Relaxed point defects in Ba2In2O5 (Ima2)

Each is one defect in a periodic cell, named by the atoms that it adds and removes. Nearby atoms may have rearranged, and its site needn't be the most stable one. Unless it was free, the lattice is the bulk crystal's, which may come from another functional.

F in place of one O atom (Ba20FIn20O49, charge +1), relaxed in r2SCAN:
90
Lattice="-8.3544 3.0677 8.9738 8.3544 3.0677 8.9738 -8.3544 9.203 -2.9913" pbc="T T T"
O -2.25 3.398 -0.112
O -6.068 9.531 -0.14
Ba -6.528 6.058 0.018
In -8.353 9.213 -0.018
O -0.123 1.639 1.515
O -8.227 7.7 1.508
O -8.487 10.713 1.495
O -4.165 8.361 2.187
O -6.052 5.811 2.85
O -2.244 5.785 2.807
Ba -1.861 3.117 3.04
In -0.024 6.219 3.047
Ba -10.18 9.116 3.003
Ba -6.522 9.271 3.006
Ba -1.84 9.313 3.001
In -4.147 6.503 3.127
O 0.139 4.614 4.413
O -8.226 7.626 4.511
O -0.155 7.677 4.532
O -8.478 10.759 4.486
O -4.16 6.958 5.165
O -12.528 11.439 5.176
O 2.285 2.736 5.824
O -6.067 3.392 5.829
O -2.281 3.394 5.823
O -2.29 9.542 5.832
O -10.637 8.87 5.859
O -6.074 9.514 5.863
In 0.004 3.068 5.954
Ba -6.512 6.039 5.958
Ba -1.838 6.054 6.031
Ba 1.835 6.234 6.015
In -8.356 9.194 5.968
In 0.001 9.228 5.98
Ba -6.522 12.189 5.977
Ba -1.839 12.169 5.982
In -4.175 2.686 6.128
In 4.176 3.454 6.122
In -4.172 8.813 6.124
In -12.534 9.583 6.126
O -8.509 4.532 7.439
O 0.136 4.589 7.451
O -8.225 7.696 7.544
O -0.131 7.712 7.492
O -8.481 10.701 7.48
O 0.139 10.747 7.479
O 4.188 3.914 8.159
O -4.17 8.364 8.166
O -12.541 10.037 8.165
O -2.3 5.803 8.817
O 2.301 6.468 8.823
O -6.068 11.94 8.816
O -2.276 11.97 8.81
O -10.632 12.576 8.817
O -6.11 5.831 8.854
In -8.377 6.051 8.868
Ba -10.216 9.142 8.941
Ba -6.499 9.324 8.939
In -8.357 12.262 8.944
Ba -6.514 3.139 8.971
Ba -1.823 3.149 8.973
In 0.002 6.139 8.951
Ba -1.83 9.297 8.989
In 4.194 5.758 9.127
In -4.193 6.513 9.122
In -12.53 11.888 9.124
In -4.178 12.649 9.121
O 0.132 4.621 10.454
O -0.134 7.643 10.469
F -8.216 7.652 10.459
O -8.492 10.708 10.457
O -8.216 13.747 10.466
O 4.174 5.303 11.164
O -4.184 6.958 11.162
O -4.171 13.098 11.161
O -6.116 9.492 11.774
O -2.307 9.529 11.822
In -0.002 9.199 11.94
Ba -6.497 6.013 12.003
Ba -1.833 6.042 11.953
Ba 1.829 6.215 11.958
Ba -6.514 12.198 11.973
In -4.203 8.818 12.103
O -0.131 7.687 13.449
O -8.216 13.829 13.456
O -4.2 8.379 14.144
O -2.293 5.807 14.779
O -6.07 11.949 14.795
In 0.002 6.113 14.909
Ba -1.847 9.275 14.924

F in place of one O atom (Ba20FIn20O49, charge -1), loosely relaxed in r2SCAN:
90
Lattice="-8.3544 3.0677 8.9738 8.3544 3.0677 8.9738 -8.3544 9.203 -2.9913" pbc="T T T"
O -2.298 3.445 -0.194
O -6.209 9.355 -0.058
Ba -6.532 6.14 -0.005
In -8.44 9.195 -0.029
O -0.192 1.577 1.496
O -8.329 7.7 1.496
O -4.177 8.504 2.21
O -6.072 5.899 2.788
O -2.284 5.898 2.784
Ba 1.747 2.898 3.027
Ba -1.866 3.233 2.983
Ba -10.237 9.083 3.014
Ba -6.588 9.274 2.953
Ba -1.765 9.274 2.952
In -4.177 6.608 3.094
O -0.218 1.536 4.472
O 0.106 4.639 4.5
O -8.242 7.645 4.495
O -0.11 7.644 4.495
O -8.575 10.776 4.482
O -4.175 6.983 5.135
O -12.531 11.455 5.169
O -6.036 3.481 5.814
O -2.315 3.48 5.808
O -10.664 8.856 5.847
O -6.079 9.535 5.763
O -2.271 9.532 5.759
O 2.237 2.726 5.888
Ba 1.884 6.187 5.927
In -8.375 9.209 5.947
In 0.023 9.209 5.947
Ba -6.53 12.182 5.928
Ba -1.823 12.182 5.927
In -0.076 3.083 5.97
Ba -6.505 6.115 6.024
Ba -1.847 6.115 6.025
In -4.175 2.724 6.131
In 4.178 3.355 6.069
In -4.175 8.849 6.07
In -12.531 9.618 6.159
O -8.45 10.719 7.444
O 0.096 10.719 7.445
O -8.442 4.594 7.489
O 0.089 4.595 7.49
O -8.209 7.71 7.474
O -0.142 7.709 7.474
O 4.178 3.936 8.095
O -4.176 8.345 8.071
O -12.531 10.167 8.163
O 2.3 6.514 8.787
O -6.035 11.914 8.774
O -2.322 11.912 8.77
In -8.269 12.261 8.945
O -10.5 12.421 8.912
Ba -6.502 3.215 9.048
Ba -1.851 3.215 9.048
O -6.039 5.896 9.004
O -2.316 5.895 8.999
In -8.369 6.165 8.953
In 0.016 6.165 8.954
Ba -10.177 9.208 8.969
Ba -6.514 9.264 8.951
Ba -1.839 9.264 8.952
In 4.178 5.775 9.083
In -12.531 12.056 9.13
In -4.178 12.68 9.091
In -4.176 6.725 9.482
O 0.193 4.645 10.472
O -8.252 7.654 10.48
O -0.1 7.653 10.48
O -8.378 10.766 10.471
O 4.178 5.327 11.125
O -4.176 13.157 11.124
F -4.176 5.077 11.624
In -4.177 8.547 11.84
In -8.3 9.213 11.943
In -0.052 9.213 11.942
O -6.051 9.515 11.897
O -2.3 9.514 11.89
Ba -1.747 5.964 12.001
Ba 1.868 6.3 11.957
Ba -6.469 12.152 11.99
O 0.218 4.604 13.447
O -0.104 7.706 13.473
O -8.131 13.843 13.455
O -4.175 8.17 13.932
O -6.045 11.925 14.826
O -2.238 5.791 14.859
In 0.078 6.15 14.943
Ba -1.882 9.254 14.9

F in place of one O atom (Ba20FIn20O49, atomic moments summing to 0.7 μB), loosely relaxed in r2SCAN:
90
Lattice="-8.3544 3.0677 8.9738 8.3544 3.0677 8.9738 -8.3544 9.203 -2.9913" pbc="T T T"
O -2.315 3.451 -0.191
Ba -6.499 6.14 0.009
In -8.427 9.2 -0.02
O -6.169 9.44 -0.038
O -0.186 1.575 1.503
O -8.295 7.698 1.501
O -4.177 8.465 2.2
O -6.067 5.882 2.83
O -2.287 5.881 2.826
Ba 1.741 2.932 3.011
Ba -1.869 3.209 3.01
Ba -10.208 9.104 3.005
Ba -6.568 9.279 2.965
Ba -1.785 9.279 2.964
In -4.176 6.598 3.133
O -0.193 1.539 4.475
O 0.12 4.643 4.503
O -8.261 7.645 4.49
O -0.091 7.644 4.49
O -8.53 10.773 4.487
O -4.176 6.965 5.183
O -12.53 11.502 5.189
O 2.26 2.727 5.85
O -6.051 3.461 5.839
O -2.3 3.46 5.833
O -10.668 8.87 5.816
O -6.078 9.504 5.831
O -2.273 9.5 5.825
In -0.041 3.084 5.972
Ba -6.539 6.103 6.01
Ba -1.812 6.102 6.01
Ba 1.868 6.205 5.958
In -8.387 9.208 5.956
In 0.034 9.208 5.956
Ba -6.52 12.16 5.961
Ba -1.833 12.159 5.961
In -4.175 2.723 6.14
In 4.178 3.386 6.1
In -4.176 8.823 6.129
In -12.53 9.64 6.132
O -8.478 4.589 7.494
O 0.125 4.589 7.496
O -8.25 7.705 7.475
O -0.101 7.705 7.475
O -8.484 10.724 7.46
O 0.13 10.724 7.461
O 4.179 3.91 8.127
O -12.531 10.177 8.142
O -4.176 8.314 8.163
O 2.318 6.521 8.788
O -6.045 11.905 8.797
O -2.312 11.902 8.793
O -6.101 5.907 8.944
O -2.254 5.906 8.941
O -10.539 12.506 8.934
Ba -6.531 3.201 9.026
Ba -1.822 3.201 9.027
In -8.426 6.161 8.956
In 0.073 6.161 8.957
Ba -10.208 9.206 8.983
Ba -6.537 9.25 8.959
Ba -1.816 9.249 8.959
In -8.282 12.266 8.955
In 4.179 5.754 9.104
In -12.531 12.043 9.118
In -4.177 12.655 9.111
In -4.177 6.492 9.223
O 0.188 4.642 10.478
O -8.27 7.646 10.484
O -0.082 7.646 10.484
O -8.412 10.765 10.476
F -4.177 5.26 11.142
O 4.178 5.301 11.14
O -4.176 13.146 11.145
O -6.062 9.49 11.823
O -2.29 9.486 11.816
In -8.349 9.206 11.944
In -0.003 9.206 11.944
Ba -1.739 5.998 11.985
Ba 1.87 6.277 11.985
In -4.176 8.694 11.954
Ba -6.499 12.173 11.98
O 0.193 4.607 13.45
O -0.117 7.711 13.476
O -8.177 13.84 13.461
O -4.176 8.239 13.999
O -2.261 5.793 14.82
O -6.041 11.94 14.795
In 0.043 6.151 14.946
Ba -1.867 9.271 14.93

F in place of one O atom (Ba20FIn20O49, charge +1), loosely relaxed in HSE06:
90
Lattice="-8.3544 3.0677 8.9738 8.3544 3.0677 8.9738 -8.3544 9.203 -2.9913" pbc="T T T"
F -5.822 9.578 -0.177
O -2.282 3.341 -0.132
Ba -6.547 6.023 0.008
In -8.599 9.186 -0.03
O -0.084 1.531 1.513
O -8.219 7.726 1.473
O -8.484 10.694 1.464
O -4.187 8.416 2.213
O -6.062 5.842 2.826
O -2.313 5.822 2.801
Ba -1.843 3.2 2.985
Ba -10.196 9.098 3.048
Ba -6.559 9.301 3.027
Ba -1.792 9.316 3.038
In -4.181 6.534 3.158
O 0.122 4.628 4.465
O -8.235 7.649 4.481
O -0.132 7.65 4.486
O -8.489 10.757 4.469
O -4.171 6.965 5.189
O -12.514 11.457 5.203
O 2.289 2.728 5.779
O -2.296 3.398 5.811
O -6.058 9.524 5.819
O -2.292 9.528 5.847
In -0.01 3.067 5.942
O -6.055 3.393 5.854
O -10.658 8.86 5.85
Ba -1.844 12.172 5.932
Ba -6.532 6.044 5.983
Ba -1.817 6.048 5.995
Ba 1.82 6.24 5.977
In -8.351 9.202 5.964
In 0.007 9.213 5.971
Ba -6.537 12.168 5.979
In -4.171 2.678 6.147
In 4.162 3.458 6.122
In -12.529 9.6 6.134
In -4.178 8.811 6.15
O -8.477 4.563 7.472
O 0.138 4.577 7.459
O -8.218 7.679 7.475
O -0.122 7.704 7.477
O -8.495 10.706 7.471
O 0.174 10.745 7.488
O 4.157 3.881 8.167
O -4.196 8.358 8.185
O -12.54 10.026 8.193
O -6.061 5.78 8.844
O -2.287 5.837 8.819
O 2.308 6.472 8.808
O -6.07 11.929 8.825
O -2.376 11.894 8.765
O -10.587 12.668 8.757
Ba -6.554 3.145 8.915
In -8.338 6.11 8.949
In 0.021 6.133 8.943
In -8.323 12.276 8.941
Ba -1.8 3.187 8.959
Ba -10.138 9.032 8.951
Ba -1.844 9.24 8.973
Ba -6.529 9.297 8.979
In 4.172 5.724 9.133
In -4.184 6.51 9.146
In -4.214 12.681 9.147
In -12.298 11.771 9.192
O 0.168 4.635 10.457
O -8.233 7.637 10.461
O -0.118 7.655 10.459
O -8.519 10.766 10.456
O -8.21 13.781 10.466
O 4.168 5.318 11.182
O -4.189 6.946 11.188
O -4.175 13.089 11.187
O -6.066 9.519 11.8
O -2.299 9.523 11.792
In -8.368 9.22 11.931
In -0.003 9.218 11.929
Ba -6.571 6.096 11.966
Ba -1.805 6.075 11.961
Ba 1.819 6.252 11.968
Ba -6.535 12.168 11.968
In -4.181 8.809 12.122
O -0.121 7.707 13.452
O -8.234 13.826 13.453
O -4.18 8.386 14.164
O -2.299 5.818 14.813
O -6.056 11.965 14.804
In 0.003 6.137 14.913
Ba -1.817 9.278 14.961

F in place of one O atom (Ba20FIn20O49, charge -1), relaxed in HSE06:
90
Lattice="-8.3544 3.0677 8.9738 8.3544 3.0677 8.9738 -8.3544 9.203 -2.9913" pbc="T T T"
O -2.309 3.467 -0.148
Ba -6.53 6.177 0.024
In -8.705 9.18 -0.016
F -6.531 9.277 0.079
O -0.215 1.54 1.499
O -8.402 7.693 1.509
O -8.64 10.723 1.484
O -4.187 8.474 2.103
O -6.084 5.918 2.81
O -2.276 5.912 2.803
Ba -6.574 9.255 2.926
Ba -1.847 3.277 2.981
In -4.178 6.643 3.074
Ba -10.232 9.114 3.105
O 0.152 4.617 4.478
O -8.254 7.644 4.5
O -0.104 7.639 4.512
O -8.511 10.763 4.479
O -4.174 6.921 5.145
O -12.515 11.441 5.159
O 2.274 2.704 5.803
O -2.312 3.469 5.804
O -6.037 9.486 5.763
O -2.303 9.486 5.808
O -6.039 3.472 5.865
O -10.656 8.902 5.884
Ba -6.515 12.13 5.933
Ba -1.853 12.122 5.904
In -0.043 3.069 5.953
Ba -6.531 6.071 5.995
Ba -1.819 6.071 6
Ba 1.831 6.251 6.01
In -8.324 9.191 5.967
In -0.027 9.203 5.971
In -4.171 2.722 6.138
In 4.171 3.402 6.103
In -4.175 8.757 6.119
In -12.531 9.653 6.23
O -8.508 4.57 7.483
O 0.153 4.576 7.469
O -8.195 7.678 7.489
O -0.151 7.695 7.494
O -8.373 10.677 7.452
O 0.056 10.715 7.474
O 4.17 3.917 8.145
O -4.187 8.21 8.134
O -12.54 10.221 8.215
O -2.446 11.825 8.703
O -5.997 11.859 8.743
O 2.328 6.559 8.8
O -6.103 5.767 8.902
O -2.256 5.785 8.898
Ba -6.551 3.139 9.007
In -8.405 6.134 8.963
In 0.061 6.141 8.955
Ba -6.494 9.219 9.001
Ba -1.874 9.187 8.997
Ba -10.171 9.276 8.994
In -12.396 12.281 8.976
In -8.154 12.26 8.959
O -10.251 12.385 8.99
Ba -1.794 3.146 9.062
In 4.178 5.77 9.106
In -4.212 12.718 9.119
In -4.183 6.392 9.201
O 0.264 4.641 10.448
O -8.201 7.62 10.494
O -0.142 7.638 10.486
O -8.299 10.733 10.501
O -4.176 13.145 11.145
O 4.172 5.354 11.159
O -4.179 6.99 11.197
In -0.069 9.209 11.948
O -6.028 9.543 11.89
O -2.322 9.557 11.868
Ba -10.128 12.317 11.856
Ba -1.809 5.921 11.959
Ba -6.548 5.956 11.962
Ba 1.83 6.332 11.965
In -8.288 9.204 11.957
Ba -6.49 12.179 12.048
In -4.171 8.79 12.187
O 0.302 4.613 13.472
O -0.146 7.701 13.461
O -8.204 13.83 13.462
O -4.173 8.366 14.225
O -2.281 5.775 14.809
In 0.032 6.141 14.929
O -6.058 11.986 14.855
Ba -1.826 9.31 14.994

F in place of one O atom (Ba20FIn20O49, atomic moments summing to 0.6 μB), relaxed in HSE06:
90
Lattice="-8.3544 3.0677 8.9738 8.3544 3.0677 8.9738 -8.3544 9.203 -2.9913" pbc="T T T"
O -2.301 3.427 -0.157
Ba -6.54 6.103 0.009
In -8.623 9.185 -0.027
F -6.325 9.373 -0.022
O -0.171 1.541 1.496
O -8.313 7.706 1.49
O -8.566 10.71 1.474
O -4.19 8.444 2.141
O -6.072 5.879 2.813
O -2.29 5.873 2.799
Ba -1.775 9.277 2.941
Ba -1.849 3.239 2.982
Ba -6.571 9.274 2.971
In -4.179 6.591 3.102
Ba -10.215 9.105 3.067
O 0.141 4.619 4.466
O -8.248 7.644 4.487
O -0.11 7.64 4.494
O -8.497 10.758 4.471
O -4.172 6.939 5.156
O -12.516 11.463 5.186
O 2.288 2.711 5.782
O -2.3 3.433 5.808
O -6.044 9.501 5.776
O -2.298 9.503 5.806
In -0.024 3.066 5.945
O -6.043 3.438 5.857
O -10.657 8.893 5.867
Ba -6.515 12.146 5.948
Ba -1.851 12.14 5.918
Ba -6.531 6.056 5.983
Ba -1.817 6.056 5.991
Ba 1.832 6.245 5.99
In -8.332 9.194 5.962
In -0.015 9.203 5.964
In -4.168 2.703 6.146
In 4.173 3.426 6.104
In -4.174 8.779 6.122
In -12.531 9.637 6.184
O -8.496 4.566 7.472
O 0.152 4.573 7.46
O -8.202 7.679 7.478
O -0.141 7.694 7.48
O -8.414 10.689 7.458
O 0.097 10.722 7.473
O 4.171 3.903 8.146
O -4.185 8.279 8.149
O -12.544 10.151 8.204
O -2.397 11.862 8.741
O 2.322 6.522 8.793
O -6.022 11.891 8.781
O -6.08 5.767 8.883
O -2.274 5.794 8.86
In 0.048 6.135 8.943
In -8.219 12.265 8.947
O -10.376 12.495 8.906
Ba -6.563 3.141 8.954
Ba -1.787 3.16 9.012
In -8.384 6.126 8.95
Ba -10.154 9.171 8.969
Ba -1.856 9.22 8.982
Ba -6.506 9.254 8.986
In 4.179 5.752 9.11
In -12.385 12.048 9.083
In -4.201 12.7 9.131
In -4.18 6.451 9.165
O 0.23 4.637 10.446
O -8.219 7.628 10.473
O -0.129 7.642 10.467
O -8.386 10.747 10.476
O -8.113 13.798 10.47
O 4.175 5.334 11.16
O -4.18 6.938 11.196
O -4.173 13.123 11.165
O -6.038 9.517 11.835
O -2.312 9.535 11.821
In -8.32 9.209 11.939
In -0.039 9.209 11.933
Ba -6.571 6.028 11.957
Ba -1.794 5.985 11.955
Ba 1.834 6.294 11.962
Ba -6.504 12.167 12.007
In -4.17 8.779 12.148
O -0.134 7.701 13.45
O -8.215 13.826 13.452
O -4.172 8.372 14.189
O -2.286 5.788 14.796
O -6.056 11.978 14.832
In 0.021 6.138 14.917
Ba -1.824 9.301 14.974

W in place of one Ba atom (Ba19In20O50W, charge +4), loosely relaxed in r2SCAN:
90
Lattice="-8.3544 3.0677 8.9738 8.3544 3.0677 8.9738 -8.3544 9.203 -2.9913" pbc="T T T"
O -2.206 3.249 -0.217
In -8.469 9.185 0.009
Ba -6.514 6.009 0.081
O 0.112 1.316 1.298
O -8.203 7.662 1.399
O -4.304 8.384 1.935
O -2.311 5.811 2.726
O -6.127 5.85 2.884
Ba -1.937 9.208 2.904
In -4.204 6.548 2.984
Ba -10.199 9.199 3.022
Ba -1.856 3.221 3.061
Ba -6.502 9.279 3.059
O -0.101 1.553 4.411
O -0.193 7.739 4.442
O 0.035 4.646 4.521
O -8.27 7.706 4.481
O -8.397 10.793 4.474
O -4.098 7.098 4.981
O -13.505 11.817 5.519
O -6.091 3.518 5.572
O 2.355 2.719 5.739
O -10.824 9.217 5.681
O -6 9.545 5.847
Ba -6.437 6.119 5.899
Ba -10.272 6.419 5.899
In 0.092 3.082 5.98
Ba -1.842 6.079 6.033
Ba 1.871 6.152 5.994
In -8.255 9.247 5.958
In 0.094 9.203 5.959
O -2.175 9.578 5.977
Ba -6.494 12.212 6.045
Ba -1.938 12.183 5.967
O -2.41 3.351 6.139
In 4.246 3.416 6.129
In -4.108 8.815 6.128
In -12.752 9.714 6.13
In -4.349 2.785 6.202
O 0.579 11.078 7.21
O -8.183 7.62 7.434
O 0.178 4.6 7.488
O -8.455 10.675 7.487
O -0.121 7.82 7.556
O -7.976 4.308 7.814
O 4.138 3.928 8.143
O -4.301 8.007 8.053
O -14.346 12.633 8.051
O -12.555 9.963 8.159
O -2.238 5.768 8.828
O -2.282 11.905 8.779
O -10.639 12.584 8.795
In -8.381 6.154 8.947
O 2.301 6.47 8.89
Ba -10.19 9.133 8.948
In -12.566 11.908 8.872
O -6.037 11.931 8.914
Ba -1.808 3.12 8.956
O -6.038 5.221 8.982
In 0.013 6.133 8.973
Ba -6.482 9.29 8.988
In -8.35 12.26 8.967
W -6.853 3.274 9.119
In 4.196 5.755 9.123
In -4.201 6.221 9.139
Ba -1.985 9.116 9.059
In -4.161 12.689 9.195
O -8.502 10.719 10.446
O 0.122 4.604 10.5
O -8.19 7.542 10.5
O -0.182 7.624 10.523
O -8.257 13.717 10.593
O -4.166 6.941 11.089
O 4.227 5.293 11.16
O -4.206 13.187 11.246
O -6.101 9.442 11.821
O -2.305 9.568 11.814
Ba 1.845 6.225 11.919
In -8.371 9.2 11.945
Ba -6.505 12.085 11.93
Ba -6.488 6.029 11.961
Ba -1.823 6.036 12.013
In -0.041 9.212 11.961
In -4.181 8.783 12.082
O -0.215 7.788 13.617
O -7.664 14.207 13.797
O -4.123 8.299 14.104
O -6.109 11.806 14.727
In 0.107 6.145 14.937
O -2.156 5.779 15.087

W in place of one Ba atom (Ba19In20O50W, charge +2), loosely relaxed in r2SCAN:
90
Lattice="-8.3544 3.0677 8.9738 8.3544 3.0677 8.9738 -8.3544 9.203 -2.9913" pbc="T T T"
O -2.278 3.376 -0.22
In -8.176 9.13 -0.102
Ba -6.459 6.031 -0.02
O -6.083 9.589 0.243
O 0.374 1.185 0.948
O -8.216 7.667 1.475
O -4.146 8.271 2.086
O -2.231 5.817 2.816
O -6.062 5.745 2.898
Ba -10.151 9.097 2.855
Ba -1.886 9.156 2.944
Ba -6.481 9.266 2.956
Ba -1.923 3.197 3.113
In -4.156 6.466 3.085
O -0.178 1.543 4.289
O -8.284 7.638 4.435
O -0.088 7.759 4.432
O -8.484 10.734 4.402
O 0.135 4.662 4.49
O -4.118 6.983 5.101
O 2.268 2.738 5.834
O -6.046 9.494 5.809
O -2.22 9.538 5.754
In -0.009 3.059 5.935
O -2.269 3.366 5.892
Ba -6.513 6.181 5.855
O -10.668 8.992 5.867
In -8.414 9.23 5.904
Ba -1.808 6.042 5.99
Ba 1.87 6.194 5.971
In 0.138 9.186 6.002
In -12.63 9.921 5.96
Ba -6.503 12.151 5.957
In 4.165 3.421 6.122
In -4.129 8.827 6.056
Ba -1.869 12.112 6.067
O -13.922 12.022 6.419
In -3.984 2.426 6.593
O -5.859 3.606 6.752
O -8.377 4.666 7.383
O -8.186 7.722 7.434
O 0.173 4.533 7.501
O -0.115 7.631 7.452
O -8.443 10.73 7.453
O 0.043 10.552 7.567
O 4.201 3.887 8.145
O -4.213 8.225 8.062
O -12.512 10.063 8.056
W -6.76 3.644 8.43
O -6.085 5.533 8.631
O -2.253 11.998 8.747
O -2.272 5.737 8.833
O 2.298 6.453 8.825
O -6.056 11.953 8.826
O -10.625 12.584 8.836
In 0.042 6.114 8.926
In -8.486 6.225 8.884
Ba -10.225 9.186 8.897
Ba -6.508 9.306 8.91
Ba -1.724 3.152 9.037
In -4.187 6.389 9.009
Ba -1.833 9.233 8.952
In -12.572 11.898 9.018
In -8.316 12.27 8.973
In 4.183 5.746 9.075
In -4.161 12.686 9.074
O -8.459 10.729 10.437
O 0.138 4.627 10.512
O -8.207 7.498 10.493
O -0.13 7.598 10.456
O -8.135 13.765 10.63
O -4.225 6.915 11.013
O 4.189 5.326 11.098
O -4.23 13.285 11.052
O -6.075 9.487 11.752
O -2.301 9.492 11.77
Ba -1.87 6.029 11.872
Ba 1.839 6.18 11.923
In -8.334 9.186 11.916
In -0.001 9.181 11.89
Ba -6.494 6.027 12.007
In -4.189 8.76 12.012
Ba -6.437 12.116 11.959
O -0.097 7.668 13.431
O -7.839 14.418 13.804
O -4.145 8.269 14.041
O -6.045 11.897 14.764
O -2.31 5.692 14.867
In -0.248 6.179 14.877
Ba -1.905 9.44 14.858

W in place of one Ba atom (Ba19In20O50W, charge +3, atomic moments summing to 0.7 μB), loosely relaxed in r2SCAN:
90
Lattice="-8.3544 3.0677 8.9738 8.3544 3.0677 8.9738 -8.3544 9.203 -2.9913" pbc="T T T"
O -2.267 3.353 -0.199
In -8.173 9.108 -0.074
Ba -6.504 6 0.055
O -6.076 9.559 0.215
O -8.231 7.663 1.499
O -4.139 8.29 2.141
O -2.221 5.812 2.805
O -6.077 5.768 2.925
Ba -10.17 9.137 2.872
Ba -1.872 9.165 2.961
Ba -6.486 9.259 2.962
Ba -1.888 3.197 3.07
In -4.15 6.458 3.096
O -0.16 1.545 4.28
O -0.089 7.748 4.448
O -8.473 10.749 4.4
O 0.142 4.647 4.48
O -8.33 7.668 4.456
O -4.111 6.97 5.115
O 2.292 2.736 5.827
Ba -6.519 6.199 5.837
O -10.769 9.147 5.76
O -6.043 9.495 5.81
O -2.214 9.54 5.766
In 0.039 3.056 5.928
O -2.264 3.376 5.878
In -8.356 9.26 5.9
Ba -1.796 6.053 5.983
Ba 1.871 6.179 5.986
In 0.103 9.174 6.022
Ba -6.498 12.173 5.964
In 4.185 3.424 6.141
In -4.124 8.822 6.054
In -12.704 9.842 6.105
Ba -1.851 12.112 6.06
O -13.739 11.964 6.232
In -4.075 2.594 6.392
O -5.94 3.588 6.615
O -8.336 4.657 7.399
O -8.23 7.742 7.42
O -8.451 10.727 7.449
O 0.171 4.53 7.488
O -0.116 7.63 7.471
O 0.054 10.551 7.578
O -4.212 8.233 8.062
O 4.211 3.887 8.165
O -12.544 10.004 8.167
W -6.729 3.624 8.433
O -6.016 5.475 8.57
O -2.252 12.031 8.748
O -2.265 5.711 8.811
O 2.287 6.429 8.844
O -6.057 11.958 8.842
O -10.624 12.552 8.832
In 0.012 6.099 8.931
In -8.478 6.226 8.855
Ba -10.206 9.189 8.942
Ba -6.494 9.311 8.915
Ba -1.765 3.119 9.009
In -4.161 6.397 8.998
Ba -1.853 9.252 8.967
In -8.328 12.268 8.97
In 4.179 5.742 9.1
In -12.559 11.878 9.075
In -4.165 12.696 9.075
O -7.877 4.194 9.9
O -8.453 10.722 10.44
O 0.115 4.61 10.502
O -8.18 7.467 10.476
O -0.156 7.592 10.472
O -8.146 13.774 10.617
O -4.214 6.922 10.999
O 4.181 5.353 11.135
O -4.252 13.273 11.084
O -6.082 9.475 11.753
O -2.322 9.527 11.783
Ba -1.883 6.009 11.883
Ba 1.814 6.193 11.915
In -8.318 9.18 11.921
In -0.051 9.191 11.908
Ba -6.463 12.106 11.948
Ba -6.46 6.013 12.008
In -4.193 8.757 12.021
O -0.149 7.702 13.446
O -7.799 14.416 13.814
O -4.138 8.269 14.051
O -6.078 11.903 14.719
Ba -1.924 9.477 14.849
O -2.282 5.703 14.911
In -0.218 6.189 14.869

W in place of one Ba atom (Ba19In20O50W, charge +4), relaxed in HSE06:
90
Lattice="-8.3544 3.0677 8.9738 8.3544 3.0677 8.9738 -8.3544 9.203 -2.9913" pbc="T T T"
O -7.776 8.051 -1.759
O -2.227 3.274 -0.244
In -8.54 9.196 0.003
Ba -6.529 5.999 0.087
O 0.113 1.352 1.325
O -8.223 7.667 1.38
O -4.296 8.39 1.954
O -2.325 5.831 2.716
O -6.125 5.868 2.876
Ba -1.914 9.21 2.88
In -4.207 6.565 3.018
Ba -6.513 9.274 3.021
Ba -1.862 3.268 3.092
Ba -10.206 9.22 3.054
O -0.104 1.558 4.411
O -0.196 7.738 4.424
O 0.035 4.648 4.522
O -8.268 7.725 4.468
O -8.363 10.792 4.465
O -4.101 7.044 5.032
O -13.561 11.793 5.503
O -6.112 3.499 5.564
O -10.909 9.248 5.633
O 2.386 2.71 5.713
O -5.958 9.539 5.822
Ba -6.459 6.083 5.896
Ba -10.281 6.492 5.874
Ba -1.942 12.147 5.944
In 0.181 3.079 5.969
Ba 1.864 6.182 5.992
In -8.143 9.244 5.955
In 0.083 9.2 5.95
O -2.185 9.565 5.988
Ba -1.828 6.04 6.051
In -12.8 9.731 6.146
Ba -6.482 12.211 6.059
In -4.373 2.774 6.183
O -2.465 3.37 6.175
In 4.253 3.443 6.152
In -4.094 8.772 6.154
O -8.169 7.611 7.425
O 0.198 4.596 7.478
O -8.429 10.66 7.472
O -0.122 7.821 7.557
O -7.97 4.309 7.838
O -14.283 12.64 8.001
O -4.29 8.035 8.104
O 4.142 3.91 8.172
O -12.571 9.949 8.173
O -2.235 5.759 8.841
O -2.307 11.903 8.755
O -10.631 12.556 8.785
Ba -1.782 3.106 8.927
In -8.422 6.154 8.941
O 2.314 6.469 8.88
Ba -10.181 9.143 8.933
In -12.552 11.883 8.884
O -6.018 11.922 8.892
O -5.993 5.192 8.975
In 0.013 6.127 8.971
Ba -6.481 9.291 9.014
In -8.336 12.253 8.954
W -6.853 3.284 9.133
In 4.199 5.741 9.136
Ba -1.968 9.121 9.071
In -4.187 6.233 9.158
In -4.164 12.712 9.189
O -8.485 10.712 10.431
O 0.148 4.6 10.495
O -8.201 7.545 10.489
O -0.179 7.618 10.529
O -8.264 13.712 10.584
O -4.159 6.913 11.126
O 4.231 5.324 11.179
O -4.208 13.184 11.236
O -6.084 9.445 11.812
O -2.326 9.573 11.832
Ba -6.498 5.995 11.922
Ba 1.839 6.246 11.917
In -8.362 9.199 11.94
Ba -6.508 12.08 11.923
Ba -1.804 5.999 12.003
In -0.057 9.218 11.958
In -4.184 8.752 12.115
O -0.227 7.8 13.624
O -7.721 14.208 13.801
O -4.129 8.331 14.148
O -6.139 11.816 14.723
In 0.098 6.142 14.937
O -2.171 5.767 15.086
